Relaxed surfaces of TiSiTc2 (Fm-3m)

Miller indices refer to the conventional cell with roughly a = 6.0 Å. A slab's termination, or an adsorbate's site, needn't be the most stable one. Unless it was free, the lattice is the bulk crystal's, which may come from another functional.

A (110) slab (7 Si, 14 Tc and 7 Ti atoms), relaxed in r2SCAN:
28
Lattice="4.2653 0 0 0 6.032 0 0 0 27.4958" pbc="T T F"
Ti 0 0 7.373
Tc 2.133 1.589 7.395
Si 0 3.016 7.44
Tc 2.133 4.443 7.395
Si 2.133 0 9.471
Tc 0 1.493 9.476
Ti 2.133 3.016 9.51
Tc 0 4.539 9.476
Ti 0 0 11.616
Tc 2.133 1.506 11.612
Si 0 3.016 11.63
Tc 2.133 4.526 11.612
Si 2.133 0 13.748
Tc 0 1.509 13.748
Ti 2.133 3.016 13.748
Tc 0 4.523 13.748
Ti 0 0 15.88
Tc 2.133 1.506 15.884
Si 0 3.016 15.866
Tc 2.133 4.526 15.884
Si 2.133 0 18.025
Tc 0 1.493 18.02
Ti 2.133 3.016 17.986
Tc 0 4.539 18.02
Ti 0 0 20.123
Tc 2.133 1.589 20.101
Si 0 3.016 20.055
Tc 2.133 4.443 20.101

A (100) slab (5 Si, 10 Tc and 5 Ti atoms), relaxed in r2SCAN with the first 8 atoms held:
20
Lattice="4.2653 0 0 0 4.2653 0 0 0 28.272" pbc="T T F"
Ti 0 0 11.874
Si 2.133 2.133 11.874
Tc 2.133 0 13.382
Tc 0 2.133 13.382
Si 0 0 14.89
Ti 2.133 2.133 14.89
Tc 2.133 0 16.398
Tc 0 2.133 16.398
Tc 1.683 0 7.386
Tc 0.292 2.133 7.446
Ti 2.285 2.133 8.852
Si 4.168 0 8.975
Tc 2.09 0 10.316
Tc 0.063 2.133 10.332
Ti 0 0 17.874
Si 2.133 2.133 17.895
Tc 2.133 0 19.471
Tc 0 2.133 19.471
Si 4.265 0 20.673
Ti 2.132 2.133 20.844

A (210) slab (16 Si, 32 Tc and 16 Ti atoms), relaxed in r2SCAN:
64
Lattice="6.032 0 0 0 13.4879 0 0 0 25.4903" pbc="T T F"
Tc 1.295 2.208 7.587
Tc 4.737 2.208 7.587
Si 3.016 0.191 8.071
Ti 3.016 6.561 8.141
Ti 0 13.402 8.062
Si 0 6.557 8.237
Tc 1.382 4.523 8.626
Tc 4.65 4.523 8.626
Tc 1.653 11.514 8.74
Tc 4.379 11.514 8.74
Ti 0 9.551 9.287
Ti 3.016 2.635 9.474
Si 3.016 9.429 9.47
Si 0 2.606 9.635
Tc 1.491 0.636 10.049
Tc 4.541 0.636 10.049
Tc 1.523 7.41 9.951
Tc 4.509 7.41 9.951
Ti 0 5.383 10.73
Si 3.016 5.376 10.67
Si 0 12.119 10.74
Ti 3.016 12.145 10.807
Tc 1.526 3.377 11.412
Tc 4.506 3.377 11.412
Tc 1.484 10.118 11.357
Tc 4.548 10.118 11.357
Ti 3.016 8.129 12.048
Ti 0 1.316 12.091
Si 3.016 1.327 12.105
Si 0 8.117 12.052
Tc 1.517 6.093 12.69
Tc 4.515 6.093 12.69
Tc 1.499 12.79 12.8
Tc 4.533 12.79 12.8
Si 0 4.069 13.385
Ti 3.016 4.079 13.4
Ti 0 10.754 13.442
Si 3.016 10.766 13.439
Tc 1.49 2.018 14.079
Tc 4.542 2.018 14.079
Tc 1.532 8.766 14.133
Tc 4.5 8.766 14.133
Ti 0 6.738 14.683
Si 3.016 6.765 14.75
Si 0 0.019 14.82
Ti 3.016 0.013 14.76
Tc 1.525 4.759 15.441
Tc 4.507 4.759 15.441
Tc 1.493 11.473 15.539
Tc 4.539 11.473 15.539
Si 3.016 2.789 15.855
Ti 0 2.76 16.016
Si 0 9.454 16.021
Ti 3.016 9.332 16.204
Tc 1.363 7.369 16.751
Tc 4.669 7.369 16.751
Tc 1.634 0.872 16.864
Tc 4.398 0.872 16.864
Ti 0 12.322 17.35
Si 3.016 12.326 17.253
Si 0 5.204 17.42
Ti 3.016 5.481 17.429
Tc 1.721 3.188 17.903
Tc 4.311 3.188 17.903

A (311) slab (14 Si, 28 Tc and 14 Ti atoms), relaxed in r2SCAN:
56
Lattice="7.3876 0 0 2.4625 8.1673 0 0 0 27.431" pbc="T T F"
Ti 7.336 0.014 7.631
Tc 6.629 4.651 8.07
Tc 4.83 0.795 8.192
Si 2.362 1.523 8.368
Si 3.611 5.615 8.419
Tc 7.338 2.306 8.773
Tc 8.519 6.276 8.788
Ti 5.953 6.958 8.883
Ti 4.726 3.187 8.989
Tc 2.295 3.787 9.473
Tc 3.694 7.805 9.639
Si 6.285 0.342 10.199
Si 7.36 4.459 10.312
Tc 3.806 1.05 10.415
Tc 4.952 5.198 10.504
Ti 1.246 1.881 11.01
Ti 2.449 5.934 11.009
Tc 6.093 2.583 11.376
Tc 7.34 6.74 11.356
Si 3.677 3.342 11.887
Si 4.934 7.417 11.965
Tc 1.246 4.075 12.368
Tc 2.487 8.166 12.381
Ti 4.908 0.751 12.806
Ti 6.143 4.83 12.797
Tc 2.468 1.488 13.246
Tc 3.68 5.566 13.241
Si 7.388 2.227 13.715
Si 8.619 6.311 13.715
Tc 4.92 2.967 14.185
Tc 6.17 7.056 14.19
Ti 2.48 3.704 14.625
Ti 3.707 7.793 14.634
Tc 6.141 0.38 15.063
Tc 7.363 4.456 15.05
Si 3.711 1.113 15.544
Si 4.916 5.205 15.466
Tc 1.294 1.872 16.055
Tc 2.511 5.882 16.075
Ti 6.142 2.574 16.421
Ti 7.401 6.688 16.422
Tc 4.898 7.424 16.927
Tc 3.581 3.405 17.016
Si 2.49 8.163 17.119
Si 8.49 4.113 17.232
Tc 6.156 4.818 17.792
Tc 5.093 0.667 17.958
Ti 2.662 1.268 18.442
Ti 3.897 5.664 18.548
Tc 8.719 6.346 18.643
Tc 7.437 2.148 18.658
Si 6.239 7.008 19.012
Si 5.025 2.932 19.063
Tc 2.558 3.66 19.239
Tc 3.222 7.972 19.361
Ti 7.439 4.441 19.8

A (111) slab (10 Si, 20 Tc and 10 Ti atoms), relaxed in r2SCAN with the first 22 atoms held:
40
Lattice="4.2653 0 0 0 7.3876 0 0 0 32.1128" pbc="T T F"
Si 2.133 1.231 11.703
Si 0 4.925 11.703
Tc 0 0 12.574
Tc 2.133 3.694 12.574
Ti 0 2.463 13.444
Ti 2.133 6.156 13.444
Tc 2.133 1.231 14.315
Tc 0 4.925 14.315
Si 0 0 15.186
Si 2.133 3.694 15.186
Tc 0 2.463 16.056
Tc 2.133 6.156 16.056
Ti 2.133 1.231 16.927
Ti 0 4.925 16.927
Tc 0 0 17.798
Tc 2.133 3.694 17.798
Si 0 2.463 18.668
Si 2.133 6.156 18.668
Tc 2.133 1.231 19.539
Tc 0 4.925 19.539
Ti 0 0 20.41
Ti 2.133 3.694 20.41
Tc 0 0.048 7.727
Si 0 2.572 8.419
Si 2.133 6.063 8.359
Tc 2.133 1.109 8.832
Tc 0 5.019 8.973
Ti 2.133 3.661 9.824
Ti 0 0.014 10.104
Tc 2.133 6.145 10.848
Tc 0 2.485 10.864
Tc 0 2.42 21.406
Tc 2.133 6.191 21.38
Si 0 4.887 21.924
Si 2.133 1.28 22.138
Tc 0 7.249 22.987
Tc 2.133 3.853 23.131
Ti 0 2.147 23.865
Ti 2.133 6.399 24.026
Tc 0 4.838 24.273

A (331) slab (16 Si, 32 Tc and 16 Ti atoms), relaxed in r2SCAN with the first 22 atoms held:
64
Lattice="8.5305 0 0 2.1326 9.2959 0 0 0 25.7707" pbc="T T F"
Ti 4.265 6.85 11.156
Ti 8.531 6.85 11.156
Tc 2.133 5.382 11.501
Tc 6.398 5.382 11.501
Si 4.265 3.914 11.847
Si 8.531 3.914 11.847
Tc 2.133 2.446 12.193
Tc 6.398 2.446 12.193
Ti 4.265 0.979 12.539
Ti 8.531 0.979 12.539
Tc 4.265 8.807 12.885
Tc 8.531 8.807 12.885
Si 2.133 7.339 13.231
Si 6.398 7.339 13.231
Tc 4.265 5.871 13.577
Tc 8.531 5.871 13.577
Ti 2.133 4.403 13.923
Ti 6.398 4.403 13.923
Tc 4.265 2.936 14.269
Tc 8.531 2.936 14.269
Si 2.133 1.468 14.615
Si 6.398 1.468 14.615
Tc 6.391 4.366 7.708
Si 4.269 2.815 7.877
Si 8.517 2.811 7.882
Tc 2.129 1.514 8.084
Tc 6.395 1.533 8.088
Ti 2.136 9.268 8.43
Ti 6.392 9.277 8.437
Tc 4.246 7.7 8.789
Tc 8.554 7.755 8.781
Tc 4.402 4.994 9.221
Tc 8.407 4.971 9.234
Si 2.116 6.339 9.171
Si 6.417 6.498 9.197
Ti 2.136 3.528 9.64
Ti 6.401 3.329 9.883
Tc 4.231 1.942 10.153
Tc 8.564 1.936 10.153
Si 2.125 0.497 10.458
Si 6.405 0.481 10.457
Tc 2.134 8.324 10.798
Tc 6.396 8.352 10.81
Tc 4.262 0.01 14.962
Tc 8.535 0.045 14.982
Ti 8.542 7.857 15.212
Ti 4.257 7.838 15.302
Tc 2.091 6.346 15.701
Tc 6.447 6.353 15.699
Si 4.28 5.008 15.759
Si 8.531 4.856 15.937
Tc 2.317 3.499 16.455
Tc 6.231 3.478 16.451
Ti 4.282 1.76 16.715
Ti 8.531 2.039 16.693
Tc 2.104 0.435 17.039
Tc 6.461 0.408 17.005
Si 2.243 8.315 17.324
Si 6.286 8.326 17.335
Tc 8.529 7.098 17.618
Tc 4.265 6.702 17.654
Tc 4.247 4.182 17.97
Ti 6.741 5.544 18.01
Ti 1.775 5.552 18.021

A (211) slab (9 Si, 18 Tc and 9 Ti atoms), relaxed in r2SCAN:
36
Lattice="4.2653 0 0 0 10.4477 0 0 0 24.5502" pbc="T T F"
Ti 2.133 3.955 7.259
Tc 2.133 6.284 7.496
Si 2.133 8.9 7.516
Tc 2.133 1.166 7.693
Tc 0 7.692 8.437
Tc 0 2.494 8.478
Si 0 5.184 8.578
Ti 0 10.285 8.578
Tc 2.133 4.335 9.689
Tc 2.133 9.61 9.832
Ti 2.133 6.96 9.874
Si 2.133 1.724 10.003
Tc 0 0.841 11.025
Ti 0 3.483 10.982
Tc 0 6.084 11.023
Si 0 8.667 11.057
Ti 2.133 0 12.275
Tc 2.133 2.645 12.264
Si 2.133 5.224 12.275
Tc 2.133 7.803 12.286
Si 0 1.781 13.493
Tc 0 4.363 13.527
Tc 0 9.607 13.526
Ti 0 6.965 13.569
Si 2.133 8.724 14.548
Tc 2.133 0.838 14.718
Ti 2.133 3.488 14.676
Tc 2.133 6.113 14.861
Ti 0 0.163 15.972
Si 0 5.264 15.972
Tc 0 2.756 16.113
Tc 0 7.953 16.073
Tc 2.133 9.281 16.857
Si 2.133 1.548 17.035
Tc 2.133 4.164 17.054
Ti 2.133 6.492 17.291

A (221) slab (22 Si, 44 Tc and 22 Ti atoms), relaxed in r2SCAN:
88
Lattice="8.5305 0 0 0 12.7958 0 0 0 25.7586" pbc="T T F"
Tc 8.474 7.817 7.705
Tc 2.16 1.213 7.841
Ti 4.593 12.613 7.9
Ti 8.236 12.683 7.925
Si 6.385 6.331 8.042
Si 2.102 6.371 8.035
Tc 4.285 5.044 8.348
Tc 8.493 5.075 8.39
Tc 2.16 11.508 8.414
Tc 6.389 11.167 8.484
Ti 6.383 3.505 8.835
Ti 2.133 3.747 8.841
Si 4.19 9.913 8.924
Si 0.103 10.058 8.944
Tc 2.046 8.58 9.19
Tc 6.524 8.583 9.181
Tc 4.085 2.039 9.26
Tc 0.181 2.078 9.255
Ti 4.278 7.197 9.695
Si 6.395 0.749 9.879
Ti 0.002 7.034 10.008
Si 2.125 0.605 10.145
Tc 4.313 12.097 10.314
Tc 8.484 12.121 10.328
Tc 2.163 5.697 10.411
Tc 6.372 5.665 10.399
Si 4.278 4.29 10.825
Ti 2.142 10.671 10.84
Si 8.521 4.278 10.893
Ti 6.399 10.637 10.949
Tc 6.397 2.843 11.275
Tc 2.134 2.854 11.325
Tc 4.264 9.221 11.34
Tc 8.529 9.228 11.363
Si 2.148 7.846 11.848
Ti 4.267 1.438 11.853
Ti 8.525 1.455 11.874
Si 6.388 7.828 11.873
Tc 6.394 0.026 12.343
Tc 4.266 6.414 12.319
Tc 0.001 6.391 12.447
Tc 2.133 12.775 12.454
Ti 2.133 4.976 12.879
Ti 6.398 4.976 12.879
Si 4.289 11.366 12.871
Si 8.507 11.382 12.888
Tc 4.264 3.561 13.312
Tc 2.132 9.973 13.305
Tc 8.53 3.538 13.44
Tc 6.402 9.927 13.415
Si 2.117 2.106 13.911
Si 6.408 2.124 13.885
Ti 4.271 8.497 13.884
Ti 8.528 8.514 13.906
Tc 0.001 0.731 14.418
Tc 4.266 0.724 14.395
Tc 2.131 7.098 14.434
Tc 6.399 7.109 14.484
Ti 6.397 12.111 14.81
Si 4.275 5.674 14.865
Si 8.518 5.662 14.934
Ti 2.124 12.077 14.918
Tc 2.102 4.256 15.347
Tc 6.424 4.287 15.359
Tc 4.311 10.627 15.431
Tc 8.483 10.651 15.445
Si 2.141 9.347 15.614
Ti 4.264 2.918 15.751
Si 6.401 9.203 15.88
Ti 8.517 2.755 16.064
Tc 0.18 7.914 16.499
Tc 4.085 7.874 16.504
Tc 2.219 1.372 16.569
Tc 6.271 1.369 16.577
Si 0.075 0.039 16.835
Si 4.162 12.69 16.814
Ti 2.132 6.205 16.918
Ti 6.412 6.447 16.924
Tc 2.105 11.24 17.345
Tc 6.407 11.581 17.275
Tc 4.302 4.877 17.368
Tc 8.511 4.908 17.411
Si 2.163 3.582 17.724
Si 6.411 3.621 17.717
Ti 4.56 10.065 17.834
Tc 2.106 8.739 17.918
Ti 8.203 10.135 17.858
Tc 4.322 2.135 18.053
